Relaxed structures: C2/m Al2O3(100) on P63/mmc CuScO2(11-22)

4 cells of Al2O3(100) on 1 of CuScO2(11-22), with [001] along [1-100]; the film is strained by +1.8% and −0.8% in the plane and −0.2% along its normal. The learned potential PET-MAD placed the film on the substrate, for up to three pairs of terminations. DFT then relaxed up to 6 Å on each side of the interface, with the rest of the substrate held and the rest of the film rigid, and the same atoms of each slab alone.

The interface (64 Al, 24 Cu, 144 O and 24 Sc atoms), relaxed in r2SCAN+rVV10:
256
Lattice="5.5636 0 0 0 11.8228 0 0 0 53.76" pbc="T T F"
O 4.513 3.872 6.8
O 3.88 9.638 6.818
Sc 2.819 4.639 7.151
Sc 0 10.66 7.199
O 1.131 5.778 7.327
Cu 4.267 7.887 7.323
O 1.731 11.648 7.323
Cu 1.812 1.518 7.946
Cu 1.057 7.474 7.857
O 1.848 3.305 8.305
O 0.945 9.256 8.295
Sc 5.545 4.376 8.365
Sc 2.788 10.311 8.444
O 3.688 5.344 8.876
O 4.651 11.262 8.863
Cu 4.658 1.198 9.382
Cu 3.642 7.057 9.469
O 4.635 2.954 9.826
O 3.716 8.846 9.848
Sc 2.768 3.892 10.133
Sc 0.011 9.823 10.162
O 0.945 4.902 10.384
O 1.857 10.805 10.364
Cu 1.85 0.743 10.85
Cu 0.963 6.645 10.885
O 1.852 2.489 11.386
O 0.93 8.411 11.377
Sc 0 3.508 11.602
Sc 2.779 9.418 11.634
O 3.709 4.473 11.917
O 4.636 10.384 11.917
Cu 4.636 0.317 12.413
Cu 3.709 6.228 12.413
O 4.636 2.073 12.909
O 3.709 7.984 12.909
Sc 2.782 3.054 13.186
Sc 0 8.966 13.186
O 0.927 4.036 13.463
O 1.855 9.947 13.463
Cu 0.927 5.792 13.959
Cu 1.855 11.703 13.959
O 1.855 1.637 14.454
O 0.927 7.548 14.454
Sc 0 2.618 14.732
Sc 2.782 8.53 14.732
O 3.709 3.6 15.009
O 4.636 9.511 15.009
Cu 3.709 5.356 15.504
Cu 4.636 11.267 15.504
O 4.636 1.2 16
O 3.709 7.112 16
Sc 2.782 2.182 16.277
Sc 0 8.093 16.277
O 0.927 3.163 16.554
O 1.855 9.075 16.554
Cu 0.927 4.919 17.05
Cu 1.855 10.831 17.05
O 1.855 0.764 17.546
O 0.927 6.675 17.546
Sc 0 1.745 17.823
Sc 2.782 7.657 17.823
O 3.709 2.727 18.1
O 4.636 8.638 18.1
Cu 3.709 4.483 18.596
Cu 4.636 10.394 18.596
O 4.676 0.318 19.078
O 3.675 6.237 19.08
Sc 2.814 1.283 19.381
Sc 5.534 7.208 19.365
O 0.962 2.292 19.631
O 1.821 8.209 19.639
Cu 1.878 9.965 20.135
Cu 0.903 4.037 20.157
O 0.858 5.803 20.619
O 1.917 11.712 20.62
Sc 0.084 0.868 20.875
Sc 2.705 6.771 20.859
O 3.789 1.834 21.159
O 4.556 7.75 21.164
Cu 3.701 3.589 21.589
Cu 4.649 9.483 21.694
O 3.608 5.324 22.133
O 4.714 11.235 22.129
Sc 5.443 6.273 22.499
Sc 2.918 0.494 22.592
O 1.024 1.404 22.721
O 1.748 7.323 22.715
Cu 0.932 3.185 23.036
Cu 1.847 9.112 23.052
O 0.903 4.906 23.523
O 1.907 10.822 23.516
Sc 2.614 5.854 23.819
Sc 0.144 11.768 23.835
Cu 5.219 8.746 23.962
O 4.028 1.036 24.196
O 4.314 7.002 24.186
O 2.831 5.571 25.949
O 5.474 11.419 25.949
Al 4.024 1.249 26.006
O 5.356 2.683 26.044
O 5.437 8.637 26.007
O 2.871 2.746 26.077
Al 4.222 7.088 26.069
O 2.959 8.597 26.07
O 5.327 5.547 26.159
O 2.952 11.485 26.198
Al 4.175 4.086 26.328
Al 4.12 10.06 26.324
Al 1.324 2.665 26.923
Al 1.416 8.579 26.926
Al 1.325 5.584 26.957
Al 1.386 11.501 26.976
O 1.318 1.18 27.891
O 1.332 4.124 27.931
O 1.35 7.091 27.876
O 1.342 10.023 27.932
O 4.179 1.188 27.99
O 4.17 7.097 27.997
O 4.137 4.136 28.115
O 4.218 10.042 28.107
Al 4.135 2.625 29.005
Al 4.145 5.643 29.005
Al 4.149 8.543 29.012
Al 4.142 11.561 28.989
Al 1.434 1.18 29.775
O 2.595 2.641 29.827
Al 1.453 4.128 29.786
O 2.598 5.626 29.815
Al 1.442 7.091 29.778
O 2.604 8.559 29.818
Al 1.451 10.043 29.788
O 2.596 11.53 29.802
O 0.088 2.648 29.95
O 0.094 5.626 29.944
O 0.09 11.533 29.946
O 0.098 8.549 29.951
O 1.267 1.181 31.696
O 1.267 4.136 31.696
O 1.267 7.092 31.696
O 1.267 10.048 31.696
O 4.318 1.171 31.841
O 4.318 4.126 31.841
O 4.318 7.082 31.841
O 4.318 10.038 31.841
Al 5.476 2.649 31.866
Al 5.476 5.605 31.866
Al 5.476 8.561 31.866
Al 5.476 11.516 31.866
Al 2.772 1.168 32.658
Al 2.772 4.124 32.658
Al 2.772 7.08 32.658
Al 2.772 10.035 32.658
O 2.721 2.647 33.617
O 2.721 5.602 33.617
O 2.721 8.558 33.617
O 2.721 11.514 33.617
O 0.046 2.658 33.723
O 0.046 5.613 33.723
O 0.046 8.569 33.723
O 0.046 11.525 33.723
Al 5.56 1.18 34.682
Al 5.56 4.136 34.682
Al 5.56 7.092 34.682
Al 5.56 10.047 34.682
O 4.013 1.176 35.496
Al 2.856 2.654 35.474
O 4.013 4.132 35.496
Al 2.856 5.609 35.474
O 4.013 7.088 35.496
Al 2.856 8.565 35.474
O 4.013 10.043 35.496
Al 2.856 11.521 35.474
O 1.501 1.171 35.643
O 1.501 4.127 35.643
O 1.501 7.082 35.643
O 1.501 10.038 35.643
O 2.68 2.659 37.385
O 2.68 5.614 37.385
O 2.68 8.57 37.385
O 2.68 11.526 37.385
O 0.168 2.649 37.53
O 0.168 5.604 37.53
O 0.168 8.56 37.53
O 0.168 11.516 37.53
Al 1.326 1.171 37.554
Al 1.326 4.127 37.554
Al 1.326 7.083 37.554
Al 1.326 10.038 37.554
Al 4.186 2.646 38.346
Al 4.186 5.602 38.346
Al 4.186 8.557 38.346
Al 4.186 11.513 38.346
O 4.134 1.169 39.305
O 4.134 4.125 39.305
O 4.134 7.08 39.305
O 4.134 10.036 39.305
O 1.46 1.18 39.412
O 1.46 4.136 39.412
O 1.46 7.091 39.412
O 1.46 10.047 39.412
Al 1.41 2.658 40.37
Al 1.41 5.614 40.37
Al 1.41 8.57 40.37
Al 1.41 11.525 40.37
Al 4.269 1.176 41.162
O 5.427 2.654 41.184
Al 4.269 4.131 41.162
O 5.427 5.61 41.184
Al 4.269 7.087 41.162
O 5.427 8.566 41.184
Al 4.269 10.043 41.162
O 5.427 11.521 41.184
O 2.915 2.649 41.331
O 2.915 5.604 41.331
O 2.915 8.56 41.331
O 2.915 11.516 41.331
O 4.093 1.17 43.066
O 4.093 4.126 43.066
O 4.093 7.081 43.066
O 4.093 10.037 43.066
O 1.6 1.168 43.187
O 1.6 4.123 43.187
O 1.6 7.079 43.187
O 1.6 10.035 43.187
Al 2.748 2.646 43.263
Al 2.748 5.602 43.263
Al 2.748 8.557 43.263
Al 2.748 11.513 43.263
Al 0.052 1.17 43.977
Al 0.052 4.125 43.977
Al 0.052 7.081 43.977
Al 0.052 10.037 43.977
O 0.015 2.648 44.918
O 0.015 5.603 44.918
O 0.015 8.559 44.918
O 0.015 11.515 44.918
O 2.85 2.648 45.145
O 2.85 5.603 45.145
O 2.85 8.559 45.145
O 2.85 11.515 45.145
Al 2.832 1.17 46.139
Al 2.832 4.126 46.139
Al 2.832 7.081 46.139
Al 2.832 10.037 46.139
Al 0.039 2.65 46.732
Al 0.039 5.606 46.732
Al 0.039 8.561 46.732
Al 0.039 11.517 46.732
O 1.252 1.171 46.962
O 4.4 1.171 46.984
O 1.252 4.126 46.962
O 4.4 4.127 46.984
O 1.252 7.082 46.962
O 4.4 7.083 46.984
O 1.252 10.038 46.962
O 4.4 10.038 46.984

The strained slab of C2/m Al2O3(100) alone (64 Al and 96 O atoms), relaxed in r2SCAN+rVV10:
160
Lattice="5.5636 0 0 0 11.8228 0 0 0 34.56" pbc="T T F"
O 2.929 2.658 6.831
O 5.352 2.658 6.806
O 2.929 5.614 6.831
O 5.352 5.613 6.805
O 2.93 8.569 6.831
O 5.352 8.569 6.806
O 2.929 11.525 6.832
O 5.352 11.525 6.806
Al 4.145 1.18 7.053
Al 4.145 4.136 7.053
Al 4.145 7.091 7.053
Al 4.145 10.047 7.053
Al 1.353 2.657 7.654
Al 1.353 5.613 7.654
Al 1.353 8.569 7.654
Al 1.353 11.524 7.654
O 1.333 1.179 8.646
O 1.333 4.135 8.646
O 1.334 7.091 8.646
O 1.334 10.047 8.646
O 4.169 1.18 8.868
O 4.169 4.136 8.867
O 4.169 7.091 8.867
O 4.169 10.047 8.867
Al 4.133 2.658 9.809
Al 4.133 5.614 9.809
Al 4.133 8.569 9.809
Al 4.133 11.525 9.809
Al 1.436 1.18 10.531
Al 1.435 4.136 10.531
Al 1.436 7.092 10.531
Al 1.435 10.047 10.531
O 2.583 2.658 10.593
O 2.583 5.614 10.592
O 2.583 8.57 10.593
O 2.583 11.525 10.592
O 0.092 2.656 10.72
O 0.092 5.612 10.72
O 0.092 8.568 10.721
O 0.092 11.524 10.72
O 1.27 1.183 12.463
O 1.27 4.139 12.463
O 1.27 7.094 12.463
O 1.27 10.05 12.463
O 4.32 1.173 12.608
Al 5.478 2.652 12.632
O 4.32 4.129 12.608
Al 5.478 5.607 12.632
O 4.32 7.085 12.608
Al 5.478 8.563 12.632
O 4.32 10.04 12.608
Al 5.478 11.519 12.632
Al 2.775 1.171 13.425
Al 2.775 4.126 13.425
Al 2.775 7.082 13.425
Al 2.775 10.038 13.425
O 2.723 2.649 14.383
O 2.723 5.605 14.383
O 2.723 8.56 14.383
O 2.723 11.516 14.383
O 0.049 2.66 14.49
O 0.049 5.616 14.49
O 0.049 8.572 14.49
O 0.049 11.527 14.49
Al 5.563 1.183 15.448
Al 5.563 4.138 15.448
Al 5.563 7.094 15.448
Al 5.563 10.05 15.448
Al 2.859 2.656 16.241
Al 2.859 5.612 16.241
Al 2.859 8.567 16.241
Al 2.859 11.523 16.241
O 4.016 1.179 16.263
O 4.016 4.134 16.263
O 4.016 7.09 16.263
O 4.016 10.046 16.263
O 1.504 1.173 16.41
O 1.504 4.129 16.41
O 1.504 7.085 16.41
O 1.504 10.04 16.41
O 2.683 2.661 18.151
O 2.683 5.617 18.151
O 2.683 8.572 18.151
O 2.683 11.528 18.151
Al 1.328 1.174 18.321
O 0.17 2.651 18.296
Al 1.328 4.129 18.321
O 0.17 5.607 18.296
Al 1.328 7.085 18.321
O 0.17 8.562 18.296
Al 1.328 10.041 18.321
O 0.17 11.518 18.296
Al 4.188 2.649 19.113
Al 4.188 5.604 19.113
Al 4.188 8.56 19.113
Al 4.188 11.516 19.113
O 4.137 1.171 20.072
O 4.137 4.127 20.072
O 4.137 7.083 20.072
O 4.137 10.038 20.072
O 1.462 1.182 20.178
O 1.462 4.138 20.178
O 1.462 7.094 20.178
O 1.462 10.049 20.178
Al 1.413 2.661 21.137
Al 1.413 5.616 21.137
Al 1.413 8.572 21.137
Al 1.413 11.528 21.137
Al 4.272 1.178 21.929
Al 4.272 4.134 21.929
Al 4.272 7.089 21.929
Al 4.272 10.045 21.929
O 5.429 2.657 21.951
O 5.429 5.612 21.951
O 5.429 8.568 21.951
O 5.429 11.524 21.951
O 2.917 2.651 22.098
O 2.917 5.607 22.098
O 2.917 8.563 22.098
O 2.917 11.518 22.098
O 4.096 1.172 23.833
O 4.096 4.128 23.833
O 4.096 7.084 23.833
O 4.096 10.04 23.833
O 1.603 1.17 23.954
Al 2.751 2.649 24.03
O 1.603 4.126 23.954
Al 2.751 5.604 24.03
O 1.603 7.082 23.954
Al 2.751 8.56 24.03
O 1.603 10.037 23.954
Al 2.751 11.516 24.03
Al 0.055 1.172 24.744
Al 0.055 4.128 24.744
Al 0.055 7.083 24.744
Al 0.055 10.039 24.744
O 0.018 2.65 25.684
O 0.018 5.606 25.684
O 0.018 8.561 25.684
O 0.018 11.517 25.684
O 2.853 2.65 25.912
O 2.853 5.606 25.912
O 2.853 8.561 25.912
O 2.853 11.517 25.912
Al 2.834 1.172 26.906
Al 2.834 4.128 26.906
Al 2.834 7.084 26.906
Al 2.834 10.039 26.906
Al 0.042 2.652 27.499
Al 0.042 5.608 27.499
Al 0.042 8.564 27.499
Al 0.042 11.519 27.499
O 1.254 1.173 27.729
O 1.254 4.129 27.729
O 1.254 7.084 27.729
O 1.254 10.04 27.729
O 4.403 1.174 27.751
O 4.403 4.129 27.751
O 4.403 7.085 27.751
O 4.403 10.041 27.751

The interface (64 Al, 24 Cu, 144 O and 24 Sc atoms), relaxed in r2SCAN+rVV10:
256
Lattice="5.5636 0 0 0 11.8228 0 0 0 56" pbc="T T F"
O 3.501 6.307 7.377
Cu 3.729 7.98 7.944
O 3.842 9.775 8.29
Sc 2.604 5.26 8.597
Sc 5.543 10.725 8.687
O 0.756 5.833 8.914
O 1.69 11.762 8.891
Cu 0.7 7.591 9.281
Cu 1.738 1.654 9.455
O 1.816 3.46 9.738
O 0.9 9.337 9.769
Sc 2.766 10.338 9.932
Sc 0.064 4.545 10.224
O 3.706 5.349 10.353
O 4.62 11.309 10.366
Cu 3.751 7.144 10.792
Cu 4.682 1.225 10.884
O 4.667 2.988 11.316
O 3.706 8.894 11.313
Sc 2.805 3.872 11.581
Sc 5.557 9.844 11.636
O 1.845 10.821 11.874
O 0.98 4.925 11.956
Cu 1.839 0.753 12.354
Cu 0.955 6.679 12.438
O 1.855 2.506 12.869
O 0.923 8.438 12.869
Sc 2.782 9.416 13.111
Sc 0 3.479 13.179
O 3.709 4.473 13.415
O 4.636 10.384 13.415
Cu 4.636 0.317 13.911
Cu 3.709 6.228 13.911
O 4.636 2.073 14.407
O 3.709 7.984 14.407
Sc 2.782 3.054 14.684
Sc 0 8.966 14.684
O 0.927 4.036 14.961
O 1.855 9.947 14.961
Cu 0.927 5.792 15.456
Cu 1.855 11.703 15.456
O 1.855 1.637 15.952
O 0.927 7.548 15.952
Sc 0 2.618 16.229
Sc 2.782 8.53 16.229
O 3.709 3.6 16.506
O 4.636 9.511 16.506
Cu 3.709 5.356 17.002
Cu 4.636 11.267 17.002
O 4.636 1.2 17.498
O 3.709 7.112 17.498
Sc 2.782 2.182 17.775
Sc 0 8.093 17.775
O 0.927 3.163 18.052
O 1.855 9.075 18.052
Cu 0.927 4.919 18.548
Cu 1.855 10.831 18.548
O 1.855 0.764 19.043
O 0.927 6.675 19.043
Sc 0 1.745 19.321
Sc 2.782 7.657 19.321
O 3.709 2.727 19.598
O 4.636 8.638 19.598
Cu 3.709 4.483 20.093
Cu 4.636 10.394 20.093
O 4.645 0.339 20.585
O 3.688 6.227 20.591
Sc 2.794 1.326 20.828
Sc 5.547 7.193 20.885
O 0.949 2.32 21.108
O 1.844 8.165 21.149
Cu 1.809 9.925 21.575
Cu 0.939 4.054 21.652
O 1.822 11.691 22.014
O 0.894 5.796 22.15
Sc 0.007 0.979 22.412
Sc 2.753 6.751 22.407
O 3.67 1.817 22.701
O 4.603 7.733 22.677
Cu 4.685 9.538 23.012
Cu 3.622 3.573 23.15
O 4.711 11.318 23.536
Sc 2.778 0.164 23.743
O 3.669 5.304 23.706
Sc 5.52 6.251 24.065
O 1.046 1.338 24.226
O 1.812 7.225 24.279
Cu 1.028 3.12 24.557
Cu 1.86 8.996 24.603
O 1.885 10.735 24.996
O 0.991 4.835 25.069
Cu 4.42 8.715 25.295
Sc 2.687 5.813 25.43
Sc 0.236 11.589 25.423
O 4.441 6.918 25.779
O 4.422 10.382 26.021
O 0.292 0.216 27.517
O 3.043 5.606 27.592
O 3.205 2.803 27.729
O 0.07 2.865 27.739
Al 4.456 7.198 27.701
O 3.1 8.616 27.733
O 0.05 8.669 27.745
O 0.016 5.679 27.808
Al 4.251 10.083 27.765
O 3.287 11.775 27.847
Al 4.457 1.392 28.014
Al 4.427 4.245 28.003
Al 1.634 2.814 28.577
Al 1.567 5.724 28.636
Al 1.574 8.699 28.598
Al 1.691 11.75 28.585
O 1.581 10.236 29.506
O 1.625 1.372 29.602
O 1.612 4.258 29.603
O 1.58 7.209 29.573
O 4.445 10.199 29.639
O 4.384 7.193 29.653
O 4.485 1.348 29.805
O 4.394 4.27 29.799
Al 4.395 8.695 30.575
Al 4.391 5.785 30.69
Al 4.403 11.636 30.66
Al 4.402 2.808 30.769
Al 1.699 7.242 31.436
O 2.854 8.727 31.425
Al 1.691 10.196 31.413
Al 1.711 1.328 31.454
Al 1.711 4.282 31.464
O 2.852 5.769 31.511
O 2.857 11.659 31.468
O 0.368 2.81 31.645
O 2.859 2.802 31.551
O 0.347 5.764 31.619
O 0.333 8.713 31.578
O 0.351 11.653 31.611
O 1.526 1.329 33.362
O 1.526 4.285 33.362
O 1.526 7.241 33.362
O 1.526 10.197 33.362
O 4.576 1.319 33.507
Al 0.171 2.798 33.532
O 4.576 4.275 33.507
Al 0.171 5.754 33.532
O 4.576 7.231 33.507
Al 0.171 8.709 33.532
O 4.576 10.187 33.507
Al 0.171 11.665 33.532
Al 3.03 1.317 34.324
Al 3.03 4.273 34.324
Al 3.03 7.228 34.324
Al 3.03 10.184 34.324
O 2.979 2.795 35.282
O 2.979 5.751 35.282
O 2.979 8.707 35.282
O 2.979 11.662 35.282
O 0.304 2.807 35.389
O 0.304 5.762 35.389
O 0.304 8.718 35.389
O 0.304 11.674 35.389
Al 0.255 1.329 36.348
Al 0.255 4.285 36.348
Al 0.255 7.241 36.348
Al 0.255 10.196 36.348
Al 3.115 2.802 37.14
Al 3.115 5.758 37.14
Al 3.115 8.714 37.14
Al 3.115 11.669 37.14
O 4.272 1.325 37.162
O 4.272 4.281 37.162
O 4.272 7.236 37.162
O 4.272 10.192 37.162
O 1.76 1.32 37.309
O 1.76 4.275 37.309
O 1.76 7.231 37.309
O 1.76 10.187 37.309
O 2.939 2.807 39.051
O 2.939 5.763 39.051
O 2.939 8.719 39.051
O 2.939 11.674 39.051
Al 1.584 1.32 39.22
O 0.426 2.797 39.196
Al 1.584 4.276 39.22
O 0.426 5.753 39.196
Al 1.584 7.231 39.22
O 0.426 8.709 39.196
Al 1.584 10.187 39.22
O 0.426 11.664 39.196
Al 4.444 2.795 40.012
Al 4.444 5.751 40.012
Al 4.444 8.706 40.012
Al 4.444 11.662 40.012
O 4.393 1.317 40.971
O 4.393 4.273 40.971
O 4.393 7.229 40.971
O 4.393 10.185 40.971
O 1.718 1.329 41.078
O 1.718 4.284 41.078
O 1.718 7.24 41.078
O 1.718 10.196 41.078
Al 1.669 2.807 42.036
Al 1.669 5.763 42.036
Al 1.669 8.718 42.036
Al 1.669 11.674 42.036
Al 4.528 1.324 42.828
Al 4.528 4.28 42.828
Al 4.528 7.236 42.828
Al 4.528 10.192 42.828
O 0.121 2.803 42.85
O 0.121 5.759 42.85
O 0.121 8.714 42.85
O 0.121 11.67 42.85
O 3.173 2.797 42.997
O 3.173 5.753 42.997
O 3.173 8.709 42.997
O 3.173 11.665 42.997
O 4.352 1.319 44.732
O 4.352 4.274 44.732
O 4.352 7.23 44.732
O 4.352 10.186 44.732
O 1.859 1.317 44.853
Al 3.007 2.795 44.929
O 1.859 4.272 44.853
Al 3.007 5.75 44.929
O 1.859 7.228 44.853
Al 3.007 8.706 44.929
O 1.859 10.184 44.853
Al 3.007 11.662 44.929
Al 0.31 1.318 45.643
Al 0.31 4.274 45.643
Al 0.31 7.23 45.643
Al 0.31 10.185 45.643
O 0.274 2.796 46.583
O 0.274 5.752 46.583
O 0.274 8.708 46.583
O 0.274 11.664 46.583
O 3.108 2.796 46.811
O 3.108 5.752 46.811
O 3.108 8.708 46.811
O 3.108 11.663 46.811
Al 3.09 1.319 47.805
Al 3.09 4.274 47.805
Al 3.09 7.23 47.805
Al 3.09 10.186 47.805
Al 0.297 2.799 48.398
Al 0.297 5.754 48.398
Al 0.297 8.71 48.398
Al 0.297 11.666 48.398
O 1.51 1.319 48.628
O 4.659 1.32 48.65
O 1.51 4.275 48.628
O 4.659 4.276 48.65
O 1.51 7.231 48.628
O 4.659 7.231 48.65
O 1.51 10.187 48.628
O 4.659 10.187 48.65

The interface (64 Al, 24 Cu, 144 O and 24 Sc atoms), relaxed in r2SCAN+rVV10:
256
Lattice="5.5636 0 0 0 11.8228 0 0 0 56" pbc="T T F"
O 4.543 3.931 7.3
Sc 2.82 4.625 7.67
O 1.181 5.812 7.894
Cu 1.123 7.498 8.514
O 1.849 3.303 8.824
Sc 5.557 4.463 8.861
O 1.054 9.278 8.875
Sc 2.765 10.222 9.241
Cu 1.174 1.664 9.399
O 3.693 5.338 9.392
O 4.47 11.265 9.406
Cu 4.479 1.16 9.94
Cu 3.62 7.079 9.899
O 3.703 8.849 10.347
O 4.62 2.931 10.352
Sc 5.55 9.865 10.518
Sc 2.771 3.968 10.647
O 0.931 4.913 10.922
O 1.854 10.834 10.924
Cu 0.945 6.681 11.37
Cu 1.916 0.735 11.484
O 1.852 2.501 11.904
O 0.919 8.442 11.883
Sc 5.552 3.533 12.128
Sc 2.78 9.374 12.205
O 4.625 10.382 12.436
O 3.703 4.476 12.459
Cu 4.606 0.314 12.937
Cu 3.703 6.229 12.933
O 4.636 2.073 13.421
O 3.709 7.984 13.421
Sc 2.782 3.054 13.698
Sc 0 8.966 13.698
O 0.927 4.036 13.975
O 1.855 9.947 13.975
Cu 0.927 5.792 14.471
Cu 1.855 11.703 14.471
O 1.855 1.637 14.966
O 0.927 7.548 14.966
Sc 0 2.618 15.244
Sc 2.782 8.53 15.244
O 3.709 3.6 15.521
O 4.636 9.511 15.521
Cu 3.709 5.356 16.017
Cu 4.636 11.267 16.017
O 4.636 1.2 16.512
O 3.709 7.112 16.512
Sc 2.782 2.182 16.789
Sc 0 8.093 16.789
O 0.927 3.163 17.066
O 1.855 9.075 17.066
Cu 0.927 4.919 17.562
Cu 1.855 10.831 17.562
O 1.855 0.764 18.058
O 0.927 6.675 18.058
Sc 0 1.745 18.335
Sc 2.782 7.657 18.335
O 3.709 2.727 18.612
O 4.636 8.638 18.612
Cu 3.709 4.483 19.108
Cu 4.636 10.394 19.108
O 4.636 0.328 19.604
O 3.709 6.239 19.604
Sc 2.782 1.309 19.881
Sc 0 7.221 19.881
O 0.927 2.291 20.158
O 1.855 8.202 20.158
Cu 0.923 4.043 20.641
Cu 1.831 9.962 20.657
O 0.931 5.801 21.111
O 1.844 11.713 21.166
Sc 5.552 0.879 21.402
Sc 2.783 6.777 21.402
O 3.697 1.831 21.725
O 4.635 7.787 21.663
Cu 4.69 9.535 22.127
Cu 3.721 3.597 22.219
O 3.734 5.391 22.637
O 4.631 11.252 22.704
Sc 0.006 6.395 22.88
Sc 2.761 0.371 23.094
O 1.847 7.382 23.178
O 0.904 1.385 23.278
Cu 0.925 3.169 23.618
Cu 1.677 9.109 23.742
O 1.001 4.921 24.082
O 1.692 10.823 24.271
Sc 5.526 0.008 24.405
Sc 2.819 5.993 24.501
O 4.689 6.931 24.743
O 3.814 0.966 24.755
Cu 3.818 2.754 24.997
O 3.794 4.488 25.484
Sc 5.552 5.362 25.732
Cu 0.103 8.177 25.789
O 1.701 6.677 26.069
O 0.575 8.588 27.677
O 0.638 11.408 27.712
O 0.665 2.44 27.778
O 0.473 5.17 27.788
Al 2.003 6.941 27.793
O 3.08 8.48 27.826
O 3.083 11.376 27.82
O 3.091 2.465 27.864
Al 1.886 1.013 28.028
O 3.03 5.382 28.015
Al 1.873 9.944 27.981
Al 1.879 3.894 28.082
Al 4.64 8.446 28.648
Al 4.662 11.37 28.63
Al 4.677 2.466 28.651
Al 4.593 5.382 28.796
O 4.677 0.997 29.649
O 4.686 6.951 29.611
O 4.674 9.91 29.642
O 4.655 3.887 29.714
O 1.774 6.944 29.708
O 1.803 9.897 29.806
O 1.823 1.002 29.854
O 1.791 3.933 29.882
Al 1.845 5.478 30.71
Al 1.846 8.392 30.712
Al 1.851 2.467 30.824
Al 1.854 11.347 30.792
Al 4.551 1.001 31.526
Al 4.538 3.946 31.544
O 3.402 5.465 31.514
Al 4.563 6.935 31.509
O 3.393 8.396 31.53
Al 4.552 9.88 31.514
O 3.392 2.468 31.622
O 3.4 11.346 31.586
O 0.327 2.469 31.728
O 0.341 5.463 31.688
O 0.343 8.395 31.689
O 0.335 11.347 31.712
O 4.722 1.01 33.448
O 4.722 3.966 33.448
O 4.722 6.922 33.448
O 4.722 9.877 33.448
O 1.672 1 33.593
Al 0.513 2.479 33.617
O 1.672 3.956 33.593
Al 0.513 5.435 33.617
O 1.672 6.912 33.593
Al 0.513 8.39 33.617
O 1.672 9.867 33.593
Al 0.513 11.346 33.617
Al 3.217 0.998 34.409
Al 3.217 3.954 34.409
Al 3.217 6.909 34.409
Al 3.217 9.865 34.409
O 3.269 2.476 35.368
O 3.269 5.432 35.368
O 3.269 8.388 35.368
O 3.269 11.343 35.368
O 0.38 2.487 35.475
O 0.38 5.443 35.475
O 0.38 8.399 35.475
O 0.38 11.355 35.475
Al 0.429 1.01 36.433
Al 0.429 3.966 36.433
Al 0.429 6.922 36.433
Al 0.429 9.877 36.433
O 1.976 1.006 37.247
Al 3.133 2.483 37.225
O 1.976 3.962 37.247
Al 3.133 5.439 37.225
O 1.976 6.917 37.247
Al 3.133 8.395 37.225
O 1.976 9.873 37.247
Al 3.133 11.35 37.225
O 4.488 1.001 37.394
O 4.488 3.956 37.394
O 4.488 6.912 37.394
O 4.488 9.868 37.394
O 3.309 2.488 39.136
O 3.309 5.444 39.136
O 3.309 8.4 39.136
O 3.309 11.355 39.136
Al 4.663 1.001 39.305
O 0.258 2.478 39.281
Al 4.663 3.957 39.305
O 0.258 5.434 39.281
Al 4.663 6.912 39.305
O 0.258 8.39 39.281
Al 4.663 9.868 39.305
O 0.258 11.345 39.281
Al 1.804 2.476 40.098
Al 1.804 5.431 40.098
Al 1.804 8.387 40.098
Al 1.804 11.343 40.098
O 1.855 0.999 41.056
O 1.855 3.954 41.056
O 1.855 6.91 41.056
O 1.855 9.866 41.056
O 4.53 1.01 41.163
O 4.53 3.965 41.163
O 4.53 6.921 41.163
O 4.53 9.877 41.163
Al 4.579 2.488 42.121
Al 4.579 5.444 42.121
Al 4.579 8.399 42.121
Al 4.579 11.355 42.121
Al 1.72 1.005 42.914
O 0.563 2.484 42.936
Al 1.72 3.961 42.914
O 0.563 5.439 42.936
Al 1.72 6.917 42.914
O 0.563 8.395 42.936
Al 1.72 9.872 42.914
O 0.563 11.351 42.936
O 3.075 2.479 43.082
O 3.075 5.434 43.082
O 3.075 8.39 43.082
O 3.075 11.345 43.082
O 1.896 1 44.817
O 1.896 3.955 44.817
O 1.896 6.911 44.817
O 1.896 9.867 44.817
O 4.389 0.998 44.938
O 4.389 3.953 44.938
O 4.389 6.909 44.938
O 4.389 9.865 44.938
Al 3.241 2.476 45.014
Al 3.241 5.431 45.014
Al 3.241 8.387 45.014
Al 3.241 11.343 45.014
Al 0.373 0.999 45.728
Al 0.373 3.955 45.728
Al 0.373 6.911 45.728
Al 0.373 9.866 45.728
O 0.41 2.477 46.669
O 0.41 5.433 46.669
O 0.41 8.389 46.669
O 0.41 11.344 46.669
O 3.139 2.477 46.897
O 3.139 5.433 46.897
O 3.139 8.389 46.897
O 3.139 11.344 46.897
Al 3.158 1 47.89
Al 3.158 3.955 47.89
Al 3.158 6.911 47.89
Al 3.158 9.867 47.89
Al 0.387 2.48 48.484
Al 0.387 5.435 48.484
Al 0.387 8.391 48.484
Al 0.387 11.347 48.484
O 1.589 1.001 48.735
O 4.737 1 48.713
O 1.589 3.957 48.735
O 4.737 3.956 48.713
O 1.589 6.912 48.735
O 4.737 6.912 48.713
O 1.589 9.868 48.735
O 4.737 9.867 48.713
